Relaxed surfaces of GdTi4C2O4 (Cmcm)

Miller indices refer to the conventional cell with roughly a = 3.1 Å, b = 9.9 Å, c = 15.6 Å. A slab's termination, or an adsorbate's site, needn't be the most stable one. Unless it was free, the lattice is the bulk crystal's, which may come from another functional.

A (001) slab (8 C, 4 Gd, 16 O and 16 Ti atoms, net moment 28.2 μB), relaxed in r2SCAN:
44
Lattice="3.0495 0 0 0 10.2317 0 0 0 30.4485" pbc="T T F"
O 1.525 1.746 7.696
Gd 0 3.292 7.887
O 1.525 4.795 8.902
O 0 9.978 9.199
Ti 1.525 0.962 9.411
Ti 0 6.059 9.737
C 0 2.361 10.107
C 1.525 7.403 10.128
Ti 0 8.701 10.69
Ti 1.525 3.614 10.806
O 0 5.086 11.492
O 1.525 10.229 11.496
Ti 0 1.521 12.099
Ti 1.525 6.65 12.17
C 1.525 2.768 12.79
C 0 7.909 12.78
Ti 1.525 9.207 13.34
Ti 0 4.068 13.37
O 0 0.411 13.837
O 1.525 5.532 13.862
Gd 1.525 1.691 15.201
O 0 3.454 15.229
Gd 0 6.807 15.247
O 1.525 8.57 15.219
O 0 0.416 16.587
O 1.525 5.527 16.612
Ti 0 4.091 17.109
Ti 1.525 9.184 17.078
C 1.525 2.793 17.669
C 0 7.884 17.659
Ti 0 1.534 18.278
Ti 1.525 6.637 18.349
O 0 5.113 18.952
O 1.525 10.202 18.957
Ti 0 8.73 19.642
Ti 1.525 3.585 19.759
C 0 2.287 20.321
C 1.525 7.476 20.341
Ti 1.525 0.943 20.711
Ti 0 6.077 21.038
O 1.525 4.862 21.249
O 0 9.911 21.547
Gd 1.525 8.408 22.562
O 0 6.861 22.753

A (011) slab (12 C, 6 Gd, 24 O and 24 Ti atoms, net moment 39 μB), relaxed in r2SCAN with the first 28 atoms held:
66
Lattice="3.0495 0 0 0 18.214 0 0 0 29.5665" pbc="T T F"
O 1.525 15.543 11.922
Ti 1.525 13.654 12.459
O 0 2.388 12.667
O 1.525 11.495 12.667
Ti 1.525 9.337 12.875
O 1.525 7.448 13.412
Gd 0 16.536 13.384
Ti 1.525 3.803 13.544
O 1.525 0.183 13.672
C 0 13.921 13.852
C 0 5.056 14.207
O 0 9.747 14.347
Ti 0 11.788 14.306
Ti 0 1.399 14.596
Ti 1.525 6.252 14.97
O 1.525 16.117 15.22
Ti 1.525 14.076 15.261
C 1.525 2.595 15.359
C 1.525 11.943 15.714
O 0 7.468 15.894
Ti 0 3.847 16.023
O 0 0.203 16.155
Gd 1.525 9.329 16.182
Ti 0 16.527 16.691
O 1.525 5.262 16.899
O 0 14.369 16.899
Ti 0 12.211 17.108
O 0 10.321 17.644
O 0 12.722 7.822
Ti 0 10.927 8.369
O 0 9.017 8.559
O 1.525 17.95 8.677
Gd 1.525 13.727 9.158
Ti 0 0.793 9.333
O 0 15.496 9.427
C 1.525 11.123 9.693
Ti 1.525 8.798 9.924
C 1.525 2.194 10.007
Ti 1.525 16.697 10.217
O 1.525 7.019 10.319
Ti 0 3.248 10.866
O 0 13.248 11.026
Ti 0 11.259 11.07
C 0 17.919 11.092
C 0 9.17 11.476
O 1.525 4.58 11.578
Ti 1.525 0.962 11.801
Gd 0 6.474 11.887
Gd 1.525 1.176 17.704
Ti 0 6.724 17.822
O 0 3.069 17.982
C 1.525 16.748 18.088
C 1.525 7.969 18.488
O 1.525 12.616 18.56
Ti 1.525 14.653 18.566
Ti 1.525 4.388 18.681
Ti 0 9.212 19.248
O 0 0.648 19.315
Ti 0 17.044 19.466
C 0 5.461 19.613
C 0 14.783 19.981
Ti 1.525 6.691 20.221
O 1.525 10.326 20.175
Gd 0 12.122 20.37
Ti 1.525 14.836 21.328
O 1.525 13.067 21.764
